Relaxed structures from a DFT study of the reaction SiH4(g) → SiH3* + H* (dissociative adsorption; SiH3 goes to the Si atom and H to the Ge atom) at the two atoms of one dimer (bare Si and bare Ge) on clean Si0.5Ge0.5(001)-2×1, strained to the lattice of Si (−2.0%)

They can include metastable forms and reference structures, such as a clean host or a free molecule. Learned potentials proposed many of the starting structures, and made any amorphous part.

A slab (Ge56H36Si57), relaxed in r2SCAN+rVV10 with the first 64 atoms held:
149
Lattice="15.3748 0 0 0 15.3748 0 0 0 25" pbc="T T F"
H 1.922 0.803 6.033
H 5.766 0.766 6
H 9.609 0.803 6.033
H 13.453 0.766 6
H 1.922 3.04 6.033
H 9.609 3.04 6.033
H 5.766 3.078 6
H 13.453 3.078 6
H 1.922 4.647 6.033
H 5.766 4.647 6.033
H 9.609 4.61 6
H 13.453 4.61 6
H 1.922 6.884 6.033
H 5.766 6.884 6.033
H 9.609 6.921 6
H 13.453 6.921 6
H 1.922 8.453 6
H 5.766 8.453 6
H 9.609 8.453 6
H 13.453 8.491 6.033
H 13.453 10.728 6.033
H 1.922 10.765 6
H 5.766 10.765 6
H 9.609 10.765 6
H 1.922 12.335 6.033
H 5.766 12.335 6.033
H 9.609 12.297 6
H 13.453 12.335 6.033
H 1.922 14.571 6.033
H 5.766 14.571 6.033
H 9.609 14.609 6
H 13.453 14.571 6.033
Si 1.922 1.922 7.018
Ge 5.766 1.922 7.018
Si 9.609 1.922 7.018
Ge 13.453 1.922 7.018
Si 1.922 5.766 7.018
Si 5.766 5.766 7.018
Ge 9.609 5.766 7.018
Ge 13.453 5.766 7.018
Ge 1.922 9.609 7.018
Ge 5.766 9.609 7.018
Ge 9.609 9.609 7.018
Si 13.453 9.609 7.018
Si 1.922 13.453 7.018
Si 5.766 13.453 7.018
Ge 9.609 13.453 7.018
Si 13.453 13.453 7.018
Si 0 1.922 8.424
Ge 3.844 1.922 8.424
Si 7.687 1.922 8.424
Ge 11.531 1.922 8.424
Ge 0 5.766 8.424
Si 3.844 5.766 8.424
Ge 7.687 5.766 8.424
Ge 11.531 5.766 8.424
Ge 0 9.609 8.424
Si 3.844 9.609 8.424
Si 7.687 9.609 8.424
Si 11.531 9.609 8.424
Ge 0 13.453 8.424
Ge 3.844 13.453 8.424
Si 7.687 13.453 8.424
Si 11.531 13.453 8.424
Si 7.666 0.001 9.79
Si 15.319 0.028 9.813
Ge 7.677 3.818 9.835
Si 11.611 3.845 9.823
Ge 15.338 3.814 9.842
Si 3.898 3.868 9.789
Ge 3.829 7.688 9.82
Ge 11.53 7.721 9.845
Si 15.342 7.686 9.825
Ge 3.884 11.502 9.837
Si 7.697 11.528 9.769
Si 11.559 11.531 9.779
Si 15.369 11.533 9.814
Ge 3.832 -0.001 9.872
Ge 7.656 7.713 9.854
Ge 11.548 15.341 9.856
Si 1.849 0.031 11.148
Ge 1.983 3.814 11.146
Si 1.867 7.717 11.142
Si 1.909 11.512 11.117
Si 9.62 11.534 11.081
Si 9.562 15.354 11.147
Ge 9.677 3.813 11.156
Si 9.594 7.738 11.189
Si 13.464 -0.001 11.294
Ge 5.75 3.844 11.32
Si 13.449 3.821 11.302
Ge 13.465 7.712 11.316
Ge 5.843 11.517 11.3
Ge 13.47 11.544 11.27
Ge 5.785 15.368 11.317
Ge 5.727 7.694 11.353
Si 1.922 1.897 12.529
Si 9.604 1.873 12.501
Ge 1.915 5.789 12.537
Ge 9.624 5.796 12.54
Si 1.906 9.63 12.467
Si 9.601 9.667 12.484
Ge 1.905 13.449 12.493
Si 9.587 13.421 12.453
Si 13.43 1.911 12.677
Si 13.488 9.637 12.738
Si 13.492 13.477 12.705
Ge 5.718 1.919 12.815
Ge 13.478 5.739 12.769
Ge 5.756 5.758 12.833
Ge 5.768 9.619 12.837
Ge 5.79 13.434 12.809
Ge 0.025 1.849 14.032
Ge 11.465 2.055 14.046
Si 0.098 9.54 14.001
Si 3.675 9.7 14.034
Ge 11.465 9.745 14.022
Ge 11.464 13.31 13.98
Ge 7.809 1.784 14.081
Si 3.685 1.997 14.091
Si 0.08 5.912 14.108
Si 7.832 9.53 14.081
Si 3.744 13.275 14.076
Si 7.839 13.534 14.064
Si 0.044 13.562 14.067
Ge 3.751 5.637 14.228
Ge 11.484 5.594 14.173
Ge 7.798 5.919 14.165
Si 0.912 3.883 14.828
Si 2.79 7.698 14.819
Si 8.726 11.535 14.822
Si 0.948 11.557 14.778
Ge 10.563 7.691 14.913
Ge 2.854 15.307 14.885
Ge 10.548 15.354 14.852
Ge 8.71 3.836 15.059
Si 0.56 7.76 15.517
Si 8.274 7.784 15.638
Si 8.265 15.311 15.594
Ge 3.153 3.743 15.742
Si 11.07 3.779 15.708
Ge 3.22 11.485 15.66
Ge 11.007 11.545 15.7
Ge 0.47 15.364 15.688
H 5.94 2.552 16.697
H 5.974 5.008 16.896
H 8.021 3.74 16.96
Si 6.543 3.726 17.358
H 6.521 3.606 18.833

A slab (Ge56H36Si57), relaxed in r2SCAN+rVV10 with the first 64 atoms held:
149
Lattice="15.3748 0 0 0 15.3748 0 0 0 25" pbc="T T F"
H 1.922 0.803 6.033
H 5.766 0.766 6
H 9.609 0.803 6.033
H 13.453 0.766 6
H 1.922 3.04 6.033
H 9.609 3.04 6.033
H 5.766 3.078 6
H 13.453 3.078 6
H 1.922 4.647 6.033
H 5.766 4.647 6.033
H 9.609 4.61 6
H 13.453 4.61 6
H 1.922 6.884 6.033
H 5.766 6.884 6.033
H 9.609 6.921 6
H 13.453 6.921 6
H 1.922 8.453 6
H 5.766 8.453 6
H 9.609 8.453 6
H 13.453 8.491 6.033
H 13.453 10.728 6.033
H 1.922 10.765 6
H 5.766 10.765 6
H 9.609 10.765 6
H 1.922 12.335 6.033
H 5.766 12.335 6.033
H 9.609 12.297 6
H 13.453 12.335 6.033
H 1.922 14.571 6.033
H 5.766 14.571 6.033
H 9.609 14.609 6
H 13.453 14.571 6.033
Si 1.922 1.922 7.018
Ge 5.766 1.922 7.018
Si 9.609 1.922 7.018
Ge 13.453 1.922 7.018
Si 1.922 5.766 7.018
Si 5.766 5.766 7.018
Ge 9.609 5.766 7.018
Ge 13.453 5.766 7.018
Ge 1.922 9.609 7.018
Ge 5.766 9.609 7.018
Ge 9.609 9.609 7.018
Si 13.453 9.609 7.018
Si 1.922 13.453 7.018
Si 5.766 13.453 7.018
Ge 9.609 13.453 7.018
Si 13.453 13.453 7.018
Si 0 1.922 8.424
Ge 3.844 1.922 8.424
Si 7.687 1.922 8.424
Ge 11.531 1.922 8.424
Ge 0 5.766 8.424
Si 3.844 5.766 8.424
Ge 7.687 5.766 8.424
Ge 11.531 5.766 8.424
Ge 0 9.609 8.424
Si 3.844 9.609 8.424
Si 7.687 9.609 8.424
Si 11.531 9.609 8.424
Ge 0 13.453 8.424
Ge 3.844 13.453 8.424
Si 7.687 13.453 8.424
Si 11.531 13.453 8.424
Si 7.667 0.001 9.79
Si 15.318 0.028 9.813
Ge 7.678 3.818 9.835
Si 11.611 3.845 9.825
Ge 15.338 3.814 9.843
Si 3.898 3.868 9.789
Ge 3.828 7.689 9.819
Ge 11.531 7.72 9.846
Si 15.342 7.686 9.825
Ge 3.883 11.502 9.837
Si 7.697 11.528 9.769
Si 11.559 11.531 9.778
Si 15.369 11.533 9.814
Ge 3.831 -0.001 9.871
Ge 7.657 7.714 9.853
Ge 11.547 15.342 9.859
Si 1.847 0.03 11.146
Ge 1.983 3.815 11.146
Si 1.867 7.719 11.141
Si 1.909 11.512 11.117
Si 9.62 11.534 11.079
Ge 9.678 3.812 11.159
Si 9.594 7.738 11.19
Si 9.56 15.357 11.151
Si 13.465 0 11.297
Ge 5.752 3.843 11.318
Si 13.45 3.821 11.304
Ge 5.727 7.697 11.348
Ge 13.466 7.709 11.319
Ge 5.842 11.517 11.299
Ge 13.471 11.543 11.271
Ge 5.785 15.365 11.314
Si 1.921 1.896 12.526
Si 9.599 1.875 12.511
Ge 1.917 5.791 12.533
Ge 9.626 5.796 12.543
Si 1.905 9.63 12.468
Si 9.602 9.668 12.483
Ge 1.905 13.449 12.49
Si 9.588 13.421 12.451
Si 13.433 1.913 12.682
Si 13.488 9.636 12.738
Si 13.493 13.476 12.705
Ge 5.718 1.916 12.81
Ge 13.484 5.736 12.775
Ge 5.757 5.761 12.825
Ge 5.768 9.62 12.836
Ge 5.79 13.434 12.808
Ge 0.031 1.851 14.038
Si 0.098 9.537 14.003
Si 3.675 9.702 14.034
Ge 11.466 9.744 14.022
Ge 11.464 13.309 13.98
Ge 7.797 1.783 14.093
Si 3.688 1.995 14.083
Ge 11.465 2.055 14.051
Si 0.091 5.904 14.112
Si 7.832 9.531 14.079
Si 3.743 13.276 14.075
Si 7.839 13.532 14.06
Si 0.046 13.56 14.066
Ge 3.756 5.638 14.221
Ge 11.486 5.593 14.177
Ge 7.792 5.923 14.163
Si 0.939 3.879 14.838
Si 2.794 7.698 14.819
Si 8.727 11.534 14.82
Si 0.948 11.555 14.777
Ge 10.563 7.69 14.912
Ge 2.855 15.308 14.882
Ge 10.549 15.353 14.852
Ge 8.696 3.841 15.054
Si 0.565 7.756 15.517
Si 8.272 7.786 15.636
Si 8.266 15.303 15.594
Ge 3.191 3.743 15.742
Si 11.055 3.78 15.708
Ge 3.22 11.486 15.659
Ge 11.008 11.544 15.7
Ge 0.472 15.36 15.688
H 7.95 3.833 16.889
H 5.7 3.8 17.733
Si 7.113 3.662 18.146
H 7.412 2.317 18.678
H 7.537 4.734 19.07

A slab (Ge56H36Si57), relaxed in r2SCAN+rVV10 with the first 64 atoms held:
149
Lattice="15.3748 0 0 0 15.3748 0 0 0 25" pbc="T T F"
H 1.922 0.803 6.033
H 5.766 0.766 6
H 9.609 0.803 6.033
H 13.453 0.766 6
H 1.922 3.04 6.033
H 9.609 3.04 6.033
H 5.766 3.078 6
H 13.453 3.078 6
H 1.922 4.647 6.033
H 5.766 4.647 6.033
H 9.609 4.61 6
H 13.453 4.61 6
H 1.922 6.884 6.033
H 5.766 6.884 6.033
H 9.609 6.921 6
H 13.453 6.921 6
H 1.922 8.453 6
H 5.766 8.453 6
H 9.609 8.453 6
H 13.453 8.491 6.033
H 13.453 10.728 6.033
H 1.922 10.765 6
H 5.766 10.765 6
H 9.609 10.765 6
H 1.922 12.335 6.033
H 5.766 12.335 6.033
H 9.609 12.297 6
H 13.453 12.335 6.033
H 1.922 14.571 6.033
H 5.766 14.571 6.033
H 9.609 14.609 6
H 13.453 14.571 6.033
Si 1.922 1.922 7.018
Ge 5.766 1.922 7.018
Si 9.609 1.922 7.018
Ge 13.453 1.922 7.018
Si 1.922 5.766 7.018
Si 5.766 5.766 7.018
Ge 9.609 5.766 7.018
Ge 13.453 5.766 7.018
Ge 1.922 9.609 7.018
Ge 5.766 9.609 7.018
Ge 9.609 9.609 7.018
Si 13.453 9.609 7.018
Si 1.922 13.453 7.018
Si 5.766 13.453 7.018
Ge 9.609 13.453 7.018
Si 13.453 13.453 7.018
Si 0 1.922 8.424
Ge 3.844 1.922 8.424
Si 7.687 1.922 8.424
Ge 11.531 1.922 8.424
Ge 0 5.766 8.424
Si 3.844 5.766 8.424
Ge 7.687 5.766 8.424
Ge 11.531 5.766 8.424
Ge 0 9.609 8.424
Si 3.844 9.609 8.424
Si 7.687 9.609 8.424
Si 11.531 9.609 8.424
Ge 0 13.453 8.424
Ge 3.844 13.453 8.424
Si 7.687 13.453 8.424
Si 11.531 13.453 8.424
Si 7.668 0 9.789
Si 15.317 0.029 9.815
Ge 7.679 3.815 9.832
Si 11.609 3.847 9.831
Ge 15.333 3.816 9.846
Si 3.897 3.868 9.787
Ge 3.824 7.688 9.816
Ge 7.654 7.714 9.847
Ge 11.532 7.719 9.848
Si 15.342 7.685 9.826
Ge 3.882 11.503 9.835
Si 7.7 11.529 9.767
Si 11.562 11.531 9.78
Si 15.369 11.533 9.816
Ge 11.549 15.343 9.86
Ge 3.831 15.373 9.87
Si 1.848 0.027 11.147
Ge 1.981 3.814 11.144
Si 1.867 7.715 11.143
Si 1.91 11.508 11.12
Si 9.622 11.53 11.079
Ge 9.671 3.804 11.165
Si 9.588 7.729 11.181
Si 9.56 15.352 11.151
Si 13.466 0.007 11.303
Ge 5.754 3.839 11.311
Si 13.448 3.83 11.316
Ge 5.725 7.699 11.339
Ge 13.469 7.71 11.325
Ge 5.844 11.523 11.29
Ge 13.472 11.544 11.277
Ge 5.786 15.364 11.31
Si 1.925 1.895 12.522
Si 9.601 1.866 12.518
Ge 1.923 5.788 12.54
Ge 9.627 5.788 12.54
Si 1.913 9.624 12.471
Si 9.603 9.658 12.472
Ge 1.908 13.445 12.494
Si 9.592 13.416 12.452
Si 13.44 1.921 12.694
Si 13.492 9.634 12.748
Si 13.497 13.481 12.71
Ge 5.722 1.913 12.804
Ge 13.491 5.747 12.797
Ge 5.772 5.76 12.807
Ge 5.777 9.627 12.817
Ge 5.793 13.434 12.805
Ge 0.046 1.871 14.04
Si 0.11 9.545 14.007
Si 3.697 9.704 14.024
Ge 11.452 9.749 14.006
Ge 11.467 13.32 13.982
Ge 7.789 1.785 14.106
Si 3.692 1.989 14.075
Ge 11.467 2.058 14.065
Si 0.104 5.913 14.134
Si 7.833 9.533 14.061
Si 3.749 13.271 14.077
Si 7.841 13.538 14.059
Si 0.048 13.572 14.073
Ge 3.78 5.62 14.207
Ge 11.462 5.636 14.164
Ge 7.779 5.954 14.176
Si 2.848 7.689 14.8
Si 8.725 11.537 14.805
Si 0.955 11.568 14.779
Si 0.969 3.891 14.85
Ge 2.86 15.304 14.882
Ge 10.544 15.358 14.865
Ge 8.704 3.861 14.972
Ge 10.563 7.724 15.013
Si 0.632 7.768 15.514
Si 8.261 15.3 15.605
Ge 0.48 0 15.69
Ge 3.23 3.736 15.748
Si 11.007 3.812 15.672
Si 8.208 7.817 15.671
Ge 3.228 11.48 15.657
Ge 11.002 11.542 15.686
H 13.322 9.066 16.725
H 11.218 7.911 16.927
H 13.248 6.627 17.076
Si 12.664 7.94 17.417
H 12.594 8.153 18.88
